Relaxed point defects in Ba4Ag2As2SeS (P-3m1)

Each is one defect in a periodic cell, named by the atoms that it adds and removes. Nearby atoms may have rearranged, and its site needn't be the most stable one. Unless it was free, the lattice is the bulk crystal's, which may come from another functional.

One Ag vacancy (Ag13As14Ba28S7Se7), relaxed in r2SCAN+rVV10:
69
Lattice="-9.2024 -7.9695 0 11.503 -3.9848 0 -20.7054 -3.9848 16.4172" pbc="T T T"
Se -4.622 -7.97 0.007
Se 0.011 -7.987 0.007
Se 4.585 -7.977 0.01
Se -2.29 -3.966 0.007
Se 2.303 -3.967 0.01
Se 6.916 -3.995 0.01
Ba -2.311 -9.299 1.93
Ba -4.597 -5.304 1.93
Ba 0.006 -5.321 1.93
Ba 4.601 -5.313 1.928
Ba 2.301 -9.376 2.005
Ba -6.97 -9.259 2.005
Ba -2.233 -1.288 2.005
Ag -2.317 -11.931 4.164
As -9.204 -10.675 4.167
As -4.627 -10.627 4.167
Ag -4.592 -7.96 4.165
Ag -0.012 -7.966 4.165
As 2.315 -6.663 4.167
As -11.545 -6.615 4.167
As -6.858 -6.618 4.167
As -2.301 -6.641 4.167
Ag -6.874 -3.982 4.164
Ag -2.297 -3.997 4.165
Ag 2.289 -4.01 4.164
As -4.589 -2.634 4.167
Ba -11.436 -9.258 6.324
Ba -6.97 -9.259 6.324
Ba -9.202 -5.391 6.324
Ba -16.104 -9.298 6.402
Ba -2.309 -9.299 6.4
Ba -4.598 -5.305 6.4
Ba 0.006 -5.32 6.4
S -11.492 -11.94 8.207
S -6.9 -11.941 8.204
S -13.793 -7.977 8.204
S -9.202 -7.97 8.217
S -4.619 -7.967 8.207
S -11.496 -4.002 8.207
S -6.914 -3.99 8.204
Ba -18.406 -10.633 9.978
Ba -13.797 -10.623 9.978
Ba -9.199 -10.627 9.988
Ba -16.11 -6.637 9.978
Ba -11.505 -6.643 9.988
Ba -6.903 -6.638 9.988
Ba -2.301 -6.641 9.985
As -13.803 -13.282 12.252
Ag -20.706 -11.954 12.252
Ag -16.103 -11.951 12.251
Ag -11.503 -11.955 12.252
As -20.705 -9.299 12.252
As -16.104 -9.298 12.251
As -11.504 -9.299 12.252
As -6.9 -9.298 12.252
Ag -18.403 -7.972 12.251
Ag -13.807 -7.97 12.251
Ag -9.202 -7.97 12.251
As -13.805 -5.313 12.252
As -9.203 -5.312 12.252
Ag -16.103 -3.984 12.252
Ba -16.105 -14.607 14.512
Ba -23.006 -10.626 14.522
Ba -18.406 -10.628 14.522
Ba -13.802 -10.626 14.522
Ba -20.702 -6.642 14.512
Ba -16.105 -6.639 14.522
Ba -11.505 -6.644 14.512
Se -9.202 -7.97 16.404
